Relaxed structures: amorphous Ta81Ba19 oxide

A learned potential made each cell by melting and quenching, and DFT then relaxed it at 0 K.

A cell of the glass, with its volume free (Ba6O71Ta26), relaxed in r2SCAN+rVV10:
103
Lattice="11.4769 0 0 0 11.4769 0 0 0 11.4769" pbc="T T T"
O 2.461 1.923 0.03
O 7.59 9.206 0.038
Ta 4.026 0.721 0.214
Ta 8.397 2.646 0.228
O 2.969 6.482 0.227
Ta 1.365 10.051 0.191
O 5.102 4.831 0.328
O 11.027 9.019 0.355
O 0.5 0.162 0.637
O 5.6 11.106 0.617
O 0.437 3.453 0.741
Ta 7.511 10.985 0.766
O 9.531 4.208 0.87
O 9.957 6.62 0.923
O 4.925 2.163 1.142
Ba 4.696 8.012 1.371
O 1.799 8.705 1.484
O 7.504 1.541 1.575
Ba 2.87 4.079 1.648
Ta 8.303 5.745 1.588
O 0.808 5.785 1.563
Ta 0.195 7.564 1.66
O 7.366 4.033 1.833
O 3.059 0.278 1.921
O 9.091 11.077 1.933
O 7.18 7.07 2.478
Ta 6.162 2.64 2.576
O 6.964 10.171 2.737
O 4.961 3.969 3.235
O 4.268 9.839 3.288
O 11.332 7.703 3.389
O 9.103 5.809 3.516
O 5.266 1.124 3.562
Ta 3.374 0.201 3.744
O 4.143 6.623 3.709
O 10.865 10.324 3.718
Ta 8.965 10.573 3.775
O 7.266 2.322 4.141
O 2.785 1.983 4.151
O 8.72 8.777 4.171
Ta 5.861 9.928 4.262
Ta 7.858 6.981 4.352
O 0.56 3.93 4.527
O 1.846 10.908 4.507
Ta 4.718 5.226 4.671
O 6.715 5.515 4.712
O 6.207 8.259 4.992
O 7.261 11.141 5.067
Ba 9.573 3.102 5.164
O 2.987 4.605 5.221
O 9.641 0.279 5.25
Ta 0.104 11.245 5.28
Ba 0.695 6.399 5.403
O 4.668 11.194 5.361
Ta 6.125 1.31 5.478
O 0.472 1.564 5.54
Ta 1.841 3.047 5.512
O 5.158 2.984 5.782
O 8.676 7.098 6.229
O 2.305 8.209 6.384
O 5.18 5.439 6.629
O 7.366 2.23 6.678
O 0.375 10.388 6.909
O 2.937 1.738 6.981
O 8.102 4.583 7.034
Ta 6.293 3.924 7.104
O 1.259 3.852 7.212
O 5.698 0.586 7.387
O 10.608 5.342 7.448
Ba 4.88 7.805 7.627
O 10.113 2.555 7.691
Ta 8.921 6.12 7.775
Ta 1.617 9.097 7.795
Ta 3.934 0.597 7.986
O 3.138 10.372 8.003
O 11.448 8.078 8.102
Ba 8.466 0.305 8.246
Ta 11.327 3.637 8.46
O 6.963 9.09 8.645
O 7.153 6.208 8.748
O 5.724 3.704 8.808
O 2.544 7.803 9.013
O 0.65 2.056 9.381
O 4.102 5.549 9.375
O 9.239 7.267 9.44
O 9.57 9.869 9.59
O 4.243 1.053 9.786
O 0.926 9.745 9.816
O 10.217 4.544 9.855
Ta 10.745 8.537 9.859
Ta 2.451 6.185 10.024
Ta 7.389 7.992 10.01
O 1.267 4.641 10.081
Ta 5.914 5.182 10.267
O 5.631 7.343 10.355
O 7.387 3.633 10.569
O 0.351 6.866 10.666
O 7.885 0.68 10.824
O 10.056 1.951 11.116
Ta 0.55 1.87 11.221
O 3.124 10.461 11.179
Ta 11.134 5.106 11.445
O 7.506 6.126 11.385

A cell of the glass, with its volume free (Ba6O71Ta26), relaxed in r2SCAN+rVV10:
103
Lattice="11.4462 0 0 0 11.4462 0 0 0 11.4462" pbc="T T T"
Ba 5.825 5.62 0.212
O 9.444 2.301 0.376
O 10.478 11.171 0.415
O 7.844 7.183 0.509
O 1.426 9.394 0.643
O 4.494 0.488 0.73
Ta 2.254 7.575 0.895
Ba 6.365 9.536 0.964
O 7.503 0.544 1.136
O 2.781 5.438 1.058
O 0.447 6.856 1.19
Ta 5.771 1.664 1.346
O 4.031 8.145 1.546
Ta 9.34 0.806 1.632
O 10.606 4.436 1.716
O 4.278 2.987 1.789
Ba 2.36 0.448 2.332
O 6.865 3.226 2.295
O 9.819 8.244 2.378
O 1.648 3.102 2.496
Ta 3.174 4.361 2.486
Ta 10.593 6.432 2.457
O 10.836 1.695 2.574
O 6.276 7.588 2.643
O 8.73 5.899 2.792
O 9.708 10.75 2.863
O 4.628 5.622 2.951
O 2.351 7.161 3.036
O 5.733 0.681 3.125
Ta 11.339 3.329 3.372
Ta 4.35 7.492 3.403
O 8.326 1.315 3.491
O 0.22 5.308 3.696
Ta 10.579 9.392 3.764
O 0.903 10.026 3.769
Ta 7.749 3.259 3.923
Ta 7.399 6.651 3.882
O 11.247 7.481 4.066
O 3.703 9.299 4.096
O 9.581 3.607 4.23
O 2.559 4.816 4.311
O 7.222 9.916 4.28
Ta 6.901 0.412 4.617
O 7.083 4.961 4.66
Ta 1.471 6.575 4.733
O 5.736 7.27 4.91
O 2.539 0.287 4.975
O 0.657 2.99 5.118
O 3.432 6.95 5.219
O 8.358 7.545 5.229
O 6.907 2.31 5.306
Ta 2.329 9.838 5.278
O 3.451 2.579 5.437
O 10 9.531 5.591
O 5.327 0.179 5.716
O 1.381 8.232 5.792
Ta 2.099 3.82 6.101
Ta 7.697 9.275 6.055
O 1.154 5.558 6.314
O 7.827 11.158 6.346
Ta 3.792 0.989 6.381
Ta 4.847 6.656 6.542
O 3.972 4.879 6.744
O 0.879 10.43 6.849
O 3.446 10.173 6.863
O 6.166 8.519 6.987
O 6.266 5.594 7.262
Ba 8.947 5.284 7.382
Ta 10.835 9.21 7.496
O 4.771 2.196 7.651
O 10.761 7.413 7.675
O 8.782 9.19 7.703
O 2.558 0.897 7.886
O 1.884 3.545 7.885
Ta 5.331 3.961 7.985
O 4.007 7.532 7.963
Ta 2.13 10.552 8.459
O 7.124 3.474 8.554
Ta 5.131 8.976 8.777
O 6.425 10.414 8.765
Ba 1.242 6.064 8.999
O 0.935 9.083 8.959
O 10.341 10.482 8.99
O 8.078 6.839 9.088
Ta 8.302 10.609 9.112
O 9.694 3.412 9.429
O 3.681 10.003 9.44
O 4.546 4.392 9.544
O 8.289 0.912 9.699
O 1.377 11.4 10.046
Ba 2.764 2.392 10.075
Ta 7.95 2.826 10.158
O 5.649 8.109 10.238
O 8.272 9.466 10.539
O 10.235 5.897 10.647
O 2.662 7.288 10.635
Ta 8.948 7.418 10.56
O 0.677 3.793 10.752
O 10.622 8.456 10.758
Ta 0.12 10.04 10.813
O 6.238 2.428 11.087
Ta 10.381 4.071 11.184
O 8.111 4.356 11.215

A cell of the glass, with its volume free (Ba6O71Ta26), relaxed in r2SCAN+rVV10:
103
Lattice="11.6226 0 0 0 11.6226 0 0 0 11.6226" pbc="T T T"
O 3.155 3.453 0.123
O 5.819 3.662 0.133
O 4.456 1.036 0.435
Ta 10.585 9.987 0.632
O 1.827 5.555 0.867
Ta 1.255 7.41 0.889
O 9.102 9.094 1.051
Ta 4.559 2.648 1.183
Ba 0.782 3.149 1.365
Ba 8.854 6.272 1.448
O 2.686 8.347 1.365
O 1.509 0.581 1.699
O 10.398 11.59 1.674
O 5.604 9.489 1.95
O 11.427 7.124 2.217
O 6.263 2.305 2.297
Ba 7.844 11.396 2.283
O 0.103 9.664 2.394
O 9.039 3.653 2.623
O 3.712 3.176 2.909
Ta 0.41 11.59 2.971
O 11.375 1.754 3.339
Ta 7.278 3.198 3.522
O 7.173 5.225 3.459
Ta 11.035 8.27 3.735
Ta 5.145 9.626 3.687
O 11.468 4.293 3.805
O 9.184 8.716 3.792
O 4.255 11.256 3.779
O 8.366 1.78 4.064
Ta 10.089 2.92 4.083
O 3.576 8.644 4.258
O 1.791 6.605 4.352
O 6.093 7.871 4.44
O 6.888 10.19 4.417
O 4.606 5.394 4.509
O 1.638 11.461 4.475
O 10.524 11.138 4.559
Ta 3.764 3.651 4.778
O 10.721 6.687 4.763
Ta 6.334 6.078 4.923
O 0.674 8.888 4.938
O 6.092 3.258 5.058
O 2.067 4.157 5.201
Ta 0.492 5.442 5.192
O 3.692 1.795 5.27
O 9.242 4.126 5.34
Ta 7.974 8.816 5.367
Ta 3.2 0.022 5.498
Ta 2.373 8.021 5.535
O 8.021 6.971 5.742
O 10.316 1.838 5.888
O 4.806 10.726 6.187
O 8.039 0.119 6.266
Ta 9.991 11.414 6.278
O 9.466 9.513 6.377
O 3.766 7.014 6.609
O 2.421 9.699 6.585
O 6.228 5.374 6.727
O 11.345 4.636 6.756
O 1.078 6.903 6.792
O 4.248 3.899 6.855
O 6.952 9.281 6.98
Ta 6.433 11.146 7.043
O 8.047 2.792 7.073
Ta 6.26 3.197 7.142
Ta 9.89 3.406 7.082
O 2.584 0.494 7.304
O 5.66 1.446 7.375
O 11.447 11.355 7.559
Ta 4.31 5.647 7.785
O 11.135 2.476 8.301
Ta 1.817 10.582 8.274
Ba 8.271 6.933 8.492
O 9.221 0.406 8.58
O 9.372 4.321 8.739
O 2.583 5.97 8.687
Ta 0.943 7.094 8.719
O 0.768 8.946 8.681
O 6.39 3.892 8.91
O 6.505 11.121 8.913
O 5.493 6.503 8.969
O 11.052 6.202 9.214
Ta 10.971 0.85 9.379
O 3.246 10.292 9.357
Ba 3.76 1.554 9.512
O 4.045 4.318 9.488
O 1.142 0.306 9.647
O 8.2 9.054 9.856
Ta 8.198 10.861 9.9
Ta 10.844 4.108 10.007
O 1.128 4.187 10.108
Ta 5.873 5.053 10.453
O 1.827 7.058 10.575
O 10.233 10.991 10.588
O 10.757 2.243 10.728
Ta 2.724 5.192 10.72
O 7.4 5.953 10.908
O 4.401 6.056 11.324
Ba 4.556 8.924 11.252
O 7.529 11.48 11.443
O 0.117 8.65 11.534
O 10.414 4.807 11.607

A cell of the glass, with its volume free (Ba6O71Ta26), relaxed in r2SCAN+rVV10:
103
Lattice="11.5821 0 0 0 11.5821 0 0 0 11.5821" pbc="T T T"
O 0.306 2.6 0
Ta 0.61 4.465 0.035
Ta 2.732 10.44 0.208
O 4.391 0.014 0.281
Ta 6.262 11.36 0.264
O 10.767 5.955 0.392
O 10.082 8.805 0.377
O 8.186 10.754 0.596
Ta 7.289 3.484 0.783
O 3.675 5.552 0.754
O 7.028 1.367 1.06
O 4.015 8.612 1.136
Ta 2.679 7.208 1.162
O 11.046 0.46 1.349
Ta 9.085 0.802 1.279
O 7.495 8.309 1.366
O 7.956 5.285 1.455
O 8.966 2.703 1.621
O 0.898 4.325 1.942
O 0.798 7.521 1.862
O 6.015 10.389 1.972
O 5.744 6.674 2.077
O 2.44 10.513 2.072
O 5.933 3.864 2.177
Ta 4.555 5.168 2.466
Ta 7.943 6.802 2.511
Ta 5.571 8.678 2.534
O 3.131 6.686 2.904
O 9.794 6.941 2.866
O 11.459 10.001 2.913
O 9.316 0.206 3.058
O 4.207 0.83 3.122
O 3.335 3.755 3.071
O 0.188 2.116 3.36
Ta 11.265 8.217 3.382
Ta 11.238 0.238 3.475
Ta 1.541 3.477 3.65
Ba 9.769 4.041 3.741
Ta 3.301 11.009 3.72
O 6.853 7.989 3.815
O 4.334 9.332 3.829
O 7.783 5.569 4.076
O 4.967 5.36 4.379
O 1.518 11.545 4.375
O 0.911 7.987 4.637
O 7.993 1.997 4.662
Ba 5.431 2.441 4.723
O 0.823 4.739 4.727
O 9.802 8.839 4.668
O 2.207 2.418 5.216
O 10.492 0.446 5.253
Ta 6.503 5.999 5.397
O 3.822 11.466 5.636
Ba 2.812 6.916 5.812
O 5.304 7.432 5.939
Ta 8.983 1.4 6.077
Ta 2.398 0.869 6.335
O 10.428 6.703 6.326
O 6.46 4.517 6.423
Ta 9.506 8.236 6.373
O 9.771 2.967 6.476
O 7.723 7.269 6.455
O 7.871 9.718 6.943
O 7.323 1.145 7.243
Ta 6.266 8.536 7.2
O 1.166 11.266 7.207
Ba 11.508 4.642 7.434
O 10.653 9.321 7.479
O 3.25 1.699 7.686
O 9.468 0.185 7.818
O 4.25 8.545 7.83
O 2.231 5.869 8.233
O 5.88 10.249 8.245
Ta 11.18 10.988 8.234
Ta 7.552 11.178 8.449
O 9.017 5.316 8.453
Ba 7.035 3.565 8.704
O 6.45 7.736 8.835
O 0.018 1.309 9.021
O 4.545 4.544 9.18
Ta 4.791 8.757 9.607
O 8.536 9.943 9.605
O 10.906 7.236 9.733
Ta 3.163 5.541 9.765
O 6.718 0.428 10.001
O 11.11 4.498 9.988
O 3.545 10.074 10.044
O 11.378 10.561 10.027
Ba 3.772 2.018 10.147
Ta 9.491 5.602 10.164
O 3.931 7.263 10.363
O 2.215 4.037 10.583
O 8.362 7.14 10.661
Ta 11.442 0.915 10.85
O 8.426 4.174 10.877
O 6.225 9.489 10.933
O 9.561 1.085 10.96
O 6.013 3.184 11.099
Ta 8.278 8.923 11.21
O 1.763 0.319 11.258
O 1.562 6.324 11.252
Ta 11.522 7.701 11.389
O 1.63 8.83 11.516
